Relaxed surfaces of TaC2Ti2As2 (P-3m1)

Miller indices refer to the conventional cell with roughly a = 3.2 Å, c = 11.1 Å. A slab's termination, or an adsorbate's site, needn't be the most stable one. Unless it was free, the lattice is the bulk crystal's, which may come from another functional.

A (0001) slab (2 As, 2 C, 1 Ta and 2 Ti atoms), relaxed in r2SCAN with the first 3 atoms held:
7
Lattice="3.2266 0 0 -1.6133 2.7944 0 0 0 23.1825" pbc="T T F"
C 1.613 0.931 10.3
Ta 0 0 11.591
C 0 1.863 12.883
As 0 0 7.201
Ti 0 1.863 9.211
Ti 1.613 0.931 13.972
As 0 0 15.981
